Relaxed structures from a DFT study of C on Al's site in Al2O3 (R-3c)

They can include metastable forms and reference structures, such as a clean host or a free molecule. Learned potentials proposed many of the starting structures, and made any amorphous part.

A periodic cell (Al75CO114, net moment 1 μB), relaxed in DD-r2SCAN (32.2% exact exchange):
190
Lattice="4.7188 10.8976 -4.2966 7.0782 -9.5354 -4.2966 -11.797 -1.3622 -4.2966" pbc="T T T"
O -0.704 -1.469 -11.823
O 1.663 0.113 -11.83
O -0.901 1.368 -11.816
Al 0.008 0.004 -10.979
Al -0.001 -2.734 -10.498
Al -2.357 1.366 -10.506
Al 2.365 1.373 -10.473
O -1.636 -5.347 -9.663
O -3.803 -4.082 -9.66
O 0.907 -4.11 -9.667
O -1.63 -2.837 -9.666
O 3.071 -2.849 -9.656
O 0.729 -1.253 -9.678
O 5.44 -1.255 -9.653
O -3.95 -1.241 -9.717
O -1.434 0.005 -9.673
O 3.27 0.002 -9.653
O -3.987 1.265 -9.667
O 0.725 1.258 -9.672
O 5.444 1.253 -9.653
O -1.638 2.849 -9.67
O 3.075 2.851 -9.656
O -3.81 4.092 -9.66
O 0.899 4.109 -9.665
O -1.653 5.373 -9.661
Al -0.004 -5.468 -8.831
Al -4.72 -5.44 -8.828
Al -2.355 -1.358 -8.838
Al 2.354 -1.367 -8.815
Al 7.084 -1.365 -8.815
Al -4.727 2.719 -8.828
Al -0.003 2.734 -8.831
Al 4.717 2.731 -8.815
Al -2.395 6.803 -8.788
Al -4.719 -8.161 -8.354
Al -2.358 -4.079 -8.351
Al -4.715 -0.006 -8.384
Al -0.001 0.003 -8.354
Al -2.371 4.081 -8.354
Al 2.354 -4.093 -8.344
Al 4.718 0 -8.322
Al 9.445 -0.001 -8.344
Al 2.355 4.093 -8.344
Al -4.721 8.135 -8.308
O -5.535 -1.371 -7.642
O -0.911 -9.518 -7.474
O -3.082 -8.274 -7.507
O -5.444 -6.689 -7.515
O -0.742 -6.692 -7.507
O 1.438 -5.467 -7.526
O -3.284 -5.429 -7.506
O -5.461 -4.176 -7.495
O -0.722 -4.198 -7.517
O 3.999 -4.21 -7.528
O -3.071 -2.611 -7.513
O 1.627 -2.619 -7.525
O 6.358 -2.62 -7.525
O -0.907 -1.361 -7.52
O 3.798 -1.368 -7.527
O 8.532 -1.368 -7.525
O -3.068 -0.109 -7.526
O 1.629 -0.11 -7.525
O 6.363 -0.112 -7.527
O -5.451 1.446 -7.495
O -0.729 1.477 -7.524
O 3.993 1.48 -7.527
O 8.723 1.482 -7.528
O -3.283 2.717 -7.515
O 1.432 2.727 -7.528
O 6.167 2.73 -7.525
O -5.455 3.958 -7.506
O -0.735 3.985 -7.52
O 3.996 3.986 -7.525
O 8.721 3.978 -7.524
O -7.801 5.561 -7.517
O -3.092 5.555 -7.507
O 1.623 5.574 -7.526
O -5.632 6.79 -7.507
O -0.931 6.833 -7.533
O -3.1 8.057 -7.474
Al -7.084 -6.806 -6.687
Al -2.383 -6.792 -6.664
Al 2.358 -6.821 -6.683
Al 0.003 -2.721 -6.682
Al 4.721 -2.721 -6.682
Al 9.433 -2.723 -6.682
Al -4.755 -2.646 -6.745
Al -7.13 1.292 -6.745
Al -2.362 1.355 -6.687
Al 2.36 1.358 -6.682
Al 7.073 1.363 -6.682
Al -4.725 5.42 -6.664
Al 4.719 5.444 -6.682
Al -0.009 5.454 -6.683
Al -2.36 9.535 -6.63
Al 2.365 -9.546 -6.176
Al 4.72 -5.453 -6.209
Al -4.741 -5.415 -6.207
Al -0.008 -5.444 -6.202
Al -2.364 -1.364 -6.215
Al 2.376 -1.356 -6.189
Al 7.064 -1.351 -6.189
Al -9.435 2.722 -6.215
Al -4.738 2.689 -6.207
Al -0.005 2.724 -6.209
Al 4.715 2.706 -6.189
Al -2.372 6.811 -6.176
Al 2.367 6.815 -6.202
Al 7.078 6.815 -6.215
C -7.079 -1.362 -5.546
O 3.085 -8.068 -5.375
O 0.909 -6.817 -5.382
O 5.645 -6.818 -5.373
O 3.08 -5.573 -5.376
O 7.807 -5.558 -5.363
O -1.655 -5.542 -5.37
O -8.707 -3.959 -5.359
O 0.717 -3.981 -5.369
O 5.448 -3.991 -5.371
O -4.076 -3.92 -5.353
O 3.259 -2.77 -5.421
O -1.454 -2.721 -5.366
O -4.016 -1.474 -5.359
O 0.725 -1.477 -5.364
O 5.436 -1.487 -5.391
O -1.64 0.103 -5.363
O 3.071 0.122 -5.391
O -8.514 1.346 -5.359
O -3.827 1.331 -5.365
O 0.897 1.364 -5.371
O 5.647 1.365 -5.391
O -6.365 2.517 -5.353
O -1.649 2.606 -5.373
O 3.048 2.648 -5.421
O -4.009 4.173 -5.368
O 0.711 4.205 -5.376
O 5.435 4.196 -5.364
O -1.453 5.448 -5.375
O 3.271 5.456 -5.369
O 0.719 6.707 -5.382
O 5.448 6.706 -5.366
O 3.105 8.29 -5.37
O 0.931 9.533 -5.36
O -6.341 -2.511 -5.29
O -8.442 -1.427 -5.29
O -6.453 -0.149 -5.29
Al 4.728 -8.176 -4.535
Al -2.375 -4.074 -4.535
Al 2.36 -4.094 -4.541
Al -9.428 0.034 -4.491
Al -4.695 -0.026 -4.491
Al 0.007 -0.004 -4.531
Al -2.368 4.08 -4.535
Al 2.352 4.089 -4.541
Al 4.736 8.179 -4.535
Al 4.718 0 -4.356
Al 2.362 -6.813 -4.058
Al 0.005 -2.73 -4.054
Al 4.711 -2.726 -4.087
Al -2.35 1.356 -4.057
Al 2.362 1.369 -4.087
Al -0.003 5.447 -4.058
Al 4.711 5.447 -4.054
Al -4.686 -2.707 -4.012
Al -7.111 1.383 -4.012
O 3.939 -1.333 -3.345
O 3.953 1.341 -3.345
O 1.634 -5.345 -3.223
O -0.917 -4.088 -3.22
O 3.798 -4.101 -3.229
O -3.065 -2.823 -3.21
O 1.633 -2.847 -3.216
O -5.429 -1.264 -3.177
O -0.701 -1.254 -3.21
O -3.266 -0.006 -3.211
O 1.472 0.006 -3.198
O -5.453 1.227 -3.236
O -0.712 1.247 -3.218
O -3.084 2.82 -3.223
O 1.627 2.847 -3.229
O -0.916 4.079 -3.227
O 3.795 4.094 -3.216
O 1.631 5.344 -3.223
Al -2.332 -1.353 -2.367
Al 2.445 -1.371 -2.448
Al 0.007 2.726 -2.391
Al 0.039 0.001 -1.91
O 1.002 -1.322 -1.056
O -1.61 -0.11 -1.072
O 0.76 1.469 -1.068

A periodic cell (Al75CO114, charge -1), relaxed in DD-r2SCAN (32.2% exact exchange):
190
Lattice="4.7188 10.8976 -4.2966 7.0782 -9.5354 -4.2966 -11.797 -1.3622 -4.2966" pbc="T T T"
O -0.734 -1.472 -11.825
O 1.637 0.113 -11.848
O -0.927 1.363 -11.822
Al 0.015 -0.011 -10.991
Al 0.02 -2.716 -10.502
Al 2.356 1.34 -10.502
Al -2.36 1.357 -10.506
O -1.639 -5.34 -9.663
O -3.808 -4.081 -9.662
O 0.904 -4.127 -9.724
O -1.63 -2.837 -9.662
O 3.079 -2.847 -9.696
O -3.993 -1.259 -9.665
O 0.713 -1.244 -9.696
O 5.48 -1.241 -9.724
O -1.459 -0.003 -9.667
O 3.285 0.004 -9.696
O -4.004 1.245 -9.667
O 0.693 1.28 -9.724
O 5.445 1.265 -9.667
O -1.644 2.838 -9.672
O 3.076 2.829 -9.662
O -3.81 4.078 -9.665
O 0.913 4.088 -9.663
O -1.633 5.34 -9.675
Al -4.724 -5.435 -8.829
Al 0.006 -5.447 -8.836
Al -2.349 -1.369 -8.827
Al 7.073 -1.358 -8.836
Al -4.729 2.717 -8.829
Al -0.002 2.717 -8.836
Al 4.707 2.718 -8.827
Al -2.362 6.812 -8.831
Al 2.359 -1.362 -8.655
Al 2.358 -4.085 -8.388
Al -4.697 0 -8.352
Al 0.002 -0.001 -8.388
Al 4.717 -0.002 -8.388
Al 9.434 0.001 -8.354
Al -2.36 4.083 -8.354
Al -4.719 8.173 -8.449
Al -4.72 -8.166 -8.342
Al -2.341 -4.089 -8.344
Al 2.348 4.071 -8.344
O 1.603 -2.693 -7.642
O 3.889 -1.352 -7.642
O 1.585 -0.043 -7.642
O -5.636 6.81 -7.551
O -3.081 8.06 -7.551
O -0.909 -9.527 -7.528
O -3.078 -8.272 -7.523
O -5.449 -6.69 -7.52
O -0.723 -6.703 -7.52
O -3.265 -5.452 -7.515
O 1.443 -5.462 -7.531
O -5.408 -4.194 -7.507
O -0.712 -4.196 -7.509
O 3.976 -4.169 -7.488
O -3.056 -2.615 -7.506
O 6.349 -2.605 -7.509
O -0.88 -1.359 -7.488
O 8.526 -1.361 -7.52
O -5.588 -1.344 -7.503
O -3.061 -0.112 -7.516
O 6.367 -0.106 -7.531
O 3.981 1.441 -7.488
O -5.439 1.464 -7.517
O -0.733 1.481 -7.531
O 8.708 1.475 -7.521
O -3.273 2.717 -7.521
O 1.44 2.714 -7.509
O 6.152 2.707 -7.516
O -5.436 3.965 -7.525
O -0.725 3.977 -7.52
O 3.982 3.953 -7.506
O 8.706 3.978 -7.517
O -3.078 5.549 -7.528
O -7.814 5.557 -7.523
O 1.629 5.553 -7.515
O -0.906 6.801 -7.523
Al -7.086 -6.809 -6.679
Al -2.354 -6.818 -6.678
Al 2.351 -6.802 -6.684
Al -4.69 -2.71 -6.665
Al 0.137 -2.705 -6.716
Al 9.441 -2.716 -6.678
Al 4.633 -2.615 -6.716
Al 2.307 1.234 -6.716
Al -7.077 1.354 -6.679
Al -2.348 1.364 -6.684
Al 7.074 1.351 -6.684
Al -0.009 5.447 -6.678
Al 4.716 5.416 -6.665
Al -4.718 5.467 -6.694
Al -2.377 9.527 -6.694
Al 2.355 -9.533 -6.209
Al -4.707 -5.447 -6.201
Al -0.001 -5.438 -6.217
Al 4.697 -5.407 -6.206
Al -7.072 -1.376 -6.158
Al -2.313 -1.365 -6.206
Al 7.069 -1.368 -6.217
Al -9.445 2.733 -6.201
Al -4.715 2.727 -6.209
Al 0.009 2.719 -6.217
Al 4.692 2.685 -6.206
Al -2.377 6.825 -6.205
Al 2.355 6.8 -6.201
Al 7.062 6.812 -6.158
O 3.079 -8.053 -5.371
O 0.906 -6.81 -5.368
O 5.612 -6.78 -5.363
O -1.631 -5.56 -5.365
O 3.066 -5.535 -5.364
O 7.785 -5.536 -5.37
O -8.7 -3.986 -5.388
O -3.969 -3.975 -5.37
O 0.73 -3.971 -5.363
O -8.714 -1.455 -5.388
O -3.959 -1.471 -5.363
O 5.432 -1.469 -5.363
O -6.347 0.11 -5.368
O -1.608 0.111 -5.364
O 5.619 1.336 -5.364
O -8.527 1.365 -5.379
O -3.796 1.359 -5.371
O 0.914 1.352 -5.363
O -6.355 2.606 -5.375
O -1.632 2.62 -5.368
O -3.987 4.186 -5.371
O 0.719 4.192 -5.365
O 5.425 4.164 -5.363
O 3.26 5.424 -5.37
O -1.447 5.456 -5.365
O 0.724 6.699 -5.366
O 3.081 8.279 -5.379
O 0.92 9.54 -5.375
O 5.376 -3.927 -5.347
O -6.123 -2.722 -5.344
O -1.371 -2.693 -5.347
O 3.12 -2.535 -5.251
O 0.964 -1.435 -5.251
O 2.994 -0.118 -5.251
O 3.072 2.533 -5.347
O 5.423 6.663 -5.344
C 2.359 -1.362 -4.783
Al 4.717 -8.161 -4.533
Al -2.345 -4.089 -4.532
Al 2.323 -4.112 -4.482
Al -9.438 -0.003 -4.535
Al -4.708 -0.005 -4.533
Al -0.004 0.044 -4.482
Al 4.759 -0.019 -4.482
Al -2.359 4.099 -4.53
Al 2.349 4.075 -4.532
Al 4.72 8.174 -4.535
Al 2.348 -6.83 -4.055
Al -7.076 1.364 -4.057
Al -2.371 1.381 -4.055
Al -0.025 -2.76 -4.021
Al -4.713 -2.728 -4.045
Al 4.761 -2.728 -4.021
Al 2.341 1.401 -4.021
Al 4.712 5.445 -4.045
Al -0.008 5.466 -4.047
O 1.63 -5.386 -3.206
O -0.928 -4.118 -3.211
O 3.792 -4.081 -3.224
O -3.07 -2.835 -3.224
O -5.435 -1.242 -3.229
O -0.711 -1.244 -3.224
O -3.268 0.007 -3.22
O 3.997 1.237 -3.224
O -5.436 1.256 -3.224
O -0.761 1.281 -3.206
O -3.092 2.854 -3.22
O 1.617 2.862 -3.211
O -0.927 4.11 -3.209
O 3.799 4.075 -3.224
O 1.634 5.347 -3.218
O 1.545 -2.963 -3.132
O 4.152 -1.267 -3.132
O 1.38 0.143 -3.132
Al 2.359 -1.362 -2.686
Al -2.354 -1.357 -2.383
Al -0.027 2.742 -2.368
Al 0.008 0.013 -1.862
O 0.898 -1.37 -1.091
O -1.642 -0.103 -1.071
O 0.699 1.507 -1.048

A periodic cell (Al75CO114, charge +1), relaxed in r2SCAN:
190
Lattice="4.7594 10.9914 -4.332 7.1392 -9.6175 -4.332 -11.8986 -1.3739 -4.332" pbc="T T T"
O -0.725 -1.481 -11.931
O 1.653 0.108 -11.904
O -0.934 1.367 -11.906
Al -0.007 -0.004 -11.055
Al -0.005 -2.745 -10.584
Al -2.391 1.37 -10.569
Al 2.379 1.374 -10.546
O -3.827 -4.145 -9.764
O 3.106 -2.865 -9.752
O 0.723 -1.267 -9.753
O 5.499 -1.268 -9.753
O -1.468 -0.007 -9.753
O 3.308 -0.005 -9.754
O 0.721 1.259 -9.754
O 5.494 1.26 -9.753
O -1.655 2.864 -9.752
O 3.109 2.867 -9.754
O 0.92 4.128 -9.753
O -1.626 -5.354 -9.731
O 0.922 -4.115 -9.747
O -1.66 -2.85 -9.75
O -4.056 -1.272 -9.738
O -4.051 1.256 -9.739
O -3.837 4.123 -9.745
O -1.646 5.38 -9.747
Al -4.753 -5.51 -8.912
Al 0.019 -5.471 -8.875
Al -2.391 -1.362 -8.91
Al 2.377 -1.366 -8.903
Al 7.133 -1.39 -8.91
Al 0.008 2.746 -8.903
Al 4.753 2.742 -8.903
Al -4.771 2.752 -8.913
Al -2.368 6.84 -8.875
Al -4.767 -8.259 -8.383
Al -2.378 -4.109 -8.417
Al 2.389 -4.115 -8.42
Al -4.8 0 -8.423
Al 0.011 0.008 -8.405
Al 4.746 0.005 -8.405
Al 9.506 -0.004 -8.417
Al -2.379 4.11 -8.42
Al 2.381 4.107 -8.405
Al -4.744 8.245 -8.383
O -0.921 -9.614 -7.572
O -3.113 -8.356 -7.572
O -5.484 -6.76 -7.591
O -0.73 -6.745 -7.574
O -3.3 -5.502 -7.599
O 1.462 -5.489 -7.576
O 4.046 -4.253 -7.586
O -5.486 -4.231 -7.586
O -0.729 -4.219 -7.571
O 6.43 -2.663 -7.585
O -3.127 -2.633 -7.587
O 1.649 -2.645 -7.574
O -0.933 -1.366 -7.573
O 3.857 -1.418 -7.626
O 8.602 -1.391 -7.587
O -5.78 -1.337 -7.569
O -3.143 -0.116 -7.585
O 1.657 -0.124 -7.597
O 6.408 -0.125 -7.573
O -5.538 1.483 -7.578
O -0.777 1.49 -7.626
O 4.037 1.497 -7.597
O 8.777 1.478 -7.571
O -3.327 2.743 -7.586
O 1.444 2.748 -7.597
O 6.224 2.75 -7.574
O -5.499 4.014 -7.575
O -0.735 4.015 -7.574
O 4.058 4.049 -7.626
O 8.781 4.01 -7.576
O -7.873 5.608 -7.586
O -3.105 5.599 -7.576
O 1.663 5.611 -7.573
O -5.684 6.875 -7.591
O -0.91 6.862 -7.571
O -3.097 8.126 -7.574
Al 4.77 -2.762 -6.759
Al -2.398 1.371 -6.759
Al 4.766 5.512 -6.759
Al -7.136 -6.872 -6.735
Al -2.38 -6.862 -6.723
Al 2.375 -6.872 -6.735
Al -4.764 -2.751 -6.746
Al 0 -2.734 -6.736
Al 9.523 -2.75 -6.746
Al 7.126 1.367 -6.736
Al -7.137 1.455 -6.681
Al -4.76 5.5 -6.735
Al 0.011 5.488 -6.736
Al -2.374 9.613 -6.723
Al 2.379 1.374 -6.571
Al 2.378 -9.624 -6.252
Al -4.754 -5.494 -6.252
Al 4.747 -5.499 -6.256
Al -2.396 -1.374 -6.266
Al 2.393 -1.373 -6.283
Al 7.147 -1.388 -6.266
Al -0.006 2.735 -6.283
Al -4.757 2.76 -6.256
Al 4.751 2.758 -6.283
Al 2.387 6.883 -6.266
Al 7.148 6.861 -6.256
Al 0.002 -5.485 -6.237
Al -7.099 -1.448 -6.19
Al -9.476 2.82 -6.19
Al -2.372 6.862 -6.237
O 7.889 -5.649 -5.452
O 3.167 0.038 -5.524
O -6.458 0.114 -5.452
O 0.829 1.36 -5.524
O 3.142 2.724 -5.524
O 3.102 -8.135 -5.415
O 0.927 -6.869 -5.42
O 5.672 -6.881 -5.401
O -1.652 -5.595 -5.421
O 3.109 -5.609 -5.413
O -8.777 -4.013 -5.401
O -4.019 -4.008 -5.418
O 0.733 -3.99 -5.407
O 5.502 -4.033 -5.419
O -6.204 -2.786 -5.399
O 3.318 -2.762 -5.422
O -1.454 -2.722 -5.406
O -8.759 -1.482 -5.39
O -4.057 -1.484 -5.432
O 0.748 -1.452 -5.383
O 5.508 -1.522 -5.422
O -1.693 0.112 -5.422
O -8.617 1.399 -5.39
O -3.865 1.373 -5.419
O 5.641 1.374 -5.383
O -6.416 2.649 -5.401
O -1.672 2.628 -5.422
O -4.033 4.233 -5.413
O 0.748 4.199 -5.383
O 5.491 4.255 -5.422
O -1.443 5.481 -5.407
O 3.323 5.531 -5.422
O 0.749 6.742 -5.406
O 5.501 6.781 -5.419
O 3.122 8.376 -5.432
O 0.918 9.606 -5.418
Al 4.706 -0.059 -4.682
Al -0.024 0.075 -4.682
Al 2.456 4.105 -4.682
Al -2.364 -4.119 -4.578
Al 2.389 -4.115 -4.581
Al -4.775 0 -4.58
Al -2.379 4.11 -4.581
Al 4.767 8.256 -4.58
Al 4.727 -8.24 -4.543
Al -9.519 0 -4.507
Al 2.368 -6.865 -4.088
Al -4.75 -2.757 -4.085
Al 4.767 -2.763 -4.103
Al 0.02 -2.714 -4.091
Al -7.149 1.387 -4.051
Al -2.397 1.373 -4.103
Al 0.019 5.46 -4.091
Al 4.767 5.51 -4.103
O 1.659 -5.361 -3.254
O -0.91 -4.091 -3.253
O -3.097 -2.846 -3.255
O -5.495 -1.262 -3.267
O -3.301 -0.004 -3.254
O -5.493 1.258 -3.259
O 3.845 -4.116 -3.243
O 1.673 -2.816 -3.246
O -0.648 -1.197 -3.237
O 4.036 -1.238 -3.243
O 1.726 0.254 -3.205
O -0.711 1.244 -3.243
C 2.379 1.374 -3.232
O 3.675 1.368 -3.205
O 1.736 2.499 -3.205
O -3.108 2.849 -3.243
O -0.896 4.08 -3.246
O 3.812 4.115 -3.243
O 1.667 5.281 -3.237
Al -2.381 -1.369 -2.414
Al 2.448 -1.418 -2.349
Al -0.073 2.71 -2.349
Al -0.085 0.002 -1.858
O 0.947 -1.335 -1.12
O -1.691 -0.105 -1.067
O 0.716 1.456 -1.058

A periodic cell (Al75CO114, net moment 1 μB), relaxed in r2SCAN:
190
Lattice="4.7594 10.9914 -4.332 7.1392 -9.6175 -4.332 -11.8986 -1.3739 -4.332" pbc="T T T"
O -0.71 -1.482 -11.92
O 1.677 0.114 -11.927
O -0.909 1.38 -11.913
Al 0.008 0.004 -11.072
Al -0.001 -2.757 -10.583
Al -2.378 1.378 -10.59
Al 2.386 1.385 -10.556
O -3.984 -1.251 -9.798
O 0.735 -1.263 -9.758
O -1.446 0.006 -9.753
O 0.731 1.269 -9.751
O -1.65 -5.393 -9.742
O -3.836 -4.117 -9.739
O 0.915 -4.146 -9.746
O -1.644 -2.862 -9.745
O 3.097 -2.874 -9.735
O 5.487 -1.266 -9.733
O 3.299 0.002 -9.733
O -4.021 1.276 -9.746
O 5.491 1.263 -9.732
O -1.652 2.874 -9.749
O 3.101 2.876 -9.735
O -3.843 4.127 -9.739
O 0.907 4.145 -9.745
O -1.668 5.419 -9.74
Al -4.76 -5.487 -8.902
Al -0.005 -5.514 -8.906
Al -2.375 -1.369 -8.913
Al 2.374 -1.378 -8.889
Al 7.145 -1.377 -8.889
Al -4.768 2.743 -8.902
Al -0.003 2.758 -8.906
Al 4.758 2.754 -8.889
Al -2.417 6.86 -8.861
Al -4.756 -0.006 -8.451
Al -4.76 -8.231 -8.42
Al -2.378 -4.114 -8.418
Al 2.375 -4.128 -8.41
Al -0.001 0.003 -8.421
Al 4.759 0 -8.389
Al 9.526 -0.001 -8.41
Al -2.391 4.116 -8.42
Al 2.376 4.129 -8.41
Al -4.764 8.204 -8.374
O -5.583 -1.382 -7.707
O -3.109 -8.344 -7.569
O -5.491 -6.746 -7.576
O -0.749 -6.748 -7.568
O -3.312 -5.475 -7.568
O 1.451 -5.514 -7.588
O -5.508 -4.211 -7.556
O -0.728 -4.234 -7.578
O 4.034 -4.247 -7.59
O -3.098 -2.632 -7.575
O 1.641 -2.641 -7.587
O 6.413 -2.643 -7.588
O -0.915 -1.373 -7.582
O 3.831 -1.38 -7.588
O 8.605 -1.38 -7.587
O -3.094 -0.11 -7.588
O 1.643 -0.111 -7.588
O 6.418 -0.114 -7.588
O -5.499 1.457 -7.556
O -0.735 1.49 -7.585
O 4.028 1.493 -7.588
O 8.799 1.495 -7.59
O -3.312 2.74 -7.576
O 1.444 2.751 -7.59
O 6.221 2.754 -7.588
O -5.502 3.991 -7.568
O -0.742 4.019 -7.581
O 4.031 4.021 -7.587
O 8.796 4.012 -7.585
O -7.869 5.609 -7.578
O -3.119 5.602 -7.569
O 1.638 5.622 -7.588
O -5.681 6.848 -7.568
O -0.939 6.891 -7.595
O -0.919 -9.599 -7.535
O -3.127 8.126 -7.535
Al -4.795 -2.666 -6.804
Al -7.193 1.302 -6.804
Al -7.145 -6.864 -6.744
Al 2.378 -6.88 -6.74
Al -2.404 -6.85 -6.72
Al 0.003 -2.745 -6.739
Al 4.761 -2.744 -6.739
Al 9.514 -2.747 -6.739
Al -2.383 1.366 -6.744
Al 2.381 1.37 -6.739
Al 7.134 1.374 -6.739
Al -4.766 5.465 -6.72
Al -0.009 5.501 -6.74
Al 4.76 5.491 -6.739
Al -2.38 9.617 -6.687
Al -4.782 -5.46 -6.255
Al -0.008 -5.491 -6.251
Al 4.761 -5.5 -6.258
Al -2.384 -1.375 -6.264
Al -9.517 2.746 -6.264
Al -4.78 2.711 -6.255
Al -0.006 2.748 -6.258
Al 2.387 6.873 -6.251
Al 7.139 6.873 -6.264
Al 2.385 -9.629 -6.224
Al 2.396 -1.368 -6.237
Al 7.124 -1.362 -6.237
Al 4.756 2.729 -6.237
Al -2.393 6.87 -6.224
C -7.14 -1.374 -5.599
O 3.287 -2.795 -5.466
O 3.074 2.671 -5.466
O 3.112 -8.138 -5.42
O 0.917 -6.876 -5.426
O 5.694 -6.877 -5.417
O -1.669 -5.59 -5.414
O 3.107 -5.621 -5.421
O 7.875 -5.606 -5.407
O -8.782 -3.993 -5.404
O -4.11 -3.954 -5.396
O 0.723 -4.016 -5.413
O 5.495 -4.026 -5.414
O -1.467 -2.745 -5.41
O -4.05 -1.487 -5.404
O 0.732 -1.49 -5.407
O 5.482 -1.501 -5.435
O -1.654 0.104 -5.407
O 3.097 0.123 -5.435
O -3.86 1.342 -5.408
O -8.587 1.358 -5.404
O 0.904 1.375 -5.414
O 5.697 1.377 -5.435
O -6.421 2.539 -5.396
O -1.664 2.628 -5.417
O -4.044 4.209 -5.413
O 0.717 4.241 -5.421
O 5.482 4.233 -5.407
O -1.465 5.495 -5.42
O 3.299 5.503 -5.413
O 0.725 6.765 -5.426
O 5.495 6.763 -5.41
O 3.132 8.361 -5.414
O 0.939 9.615 -5.403
O -6.395 -2.535 -5.336
O -8.518 -1.439 -5.336
O -6.507 -0.149 -5.336
Al 4.769 -8.247 -4.574
Al -2.394 -4.109 -4.574
Al 2.381 -4.129 -4.581
Al 0.007 -0.004 -4.57
Al -2.388 4.115 -4.574
Al 2.372 4.124 -4.581
Al 4.777 8.249 -4.574
Al -9.509 0.036 -4.529
Al -4.734 -0.027 -4.529
Al 4.759 0 -4.391
Al 2.382 -6.871 -4.089
Al 0.005 -2.754 -4.086
Al 4.752 -2.749 -4.119
Al -2.37 1.367 -4.088
Al 2.382 1.38 -4.119
Al -0.004 5.494 -4.089
Al 4.751 5.493 -4.086
Al -4.725 -2.732 -4.042
Al -7.172 1.396 -4.042
O 3.973 -1.344 -3.375
O 3.988 1.352 -3.375
O 3.831 -4.136 -3.256
O -5.5 1.237 -3.263
O 1.641 2.871 -3.256
O -0.924 4.114 -3.253
O 1.648 -5.392 -3.25
O -0.924 -4.123 -3.246
O 1.648 -2.872 -3.243
O -3.091 -2.848 -3.236
O -5.475 -1.275 -3.203
O -0.707 -1.264 -3.236
O -3.293 -0.006 -3.237
O 1.486 0.005 -3.224
O -0.718 1.258 -3.244
O -3.111 2.844 -3.249
O 3.827 4.13 -3.243
O 1.645 5.39 -3.25
Al 2.467 -1.384 -2.472
Al -2.351 -1.364 -2.388
Al 0.007 2.749 -2.412
Al 0.041 0.001 -1.923
O 1.01 -1.334 -1.064
O -1.624 -0.111 -1.081
O 0.767 1.482 -1.076
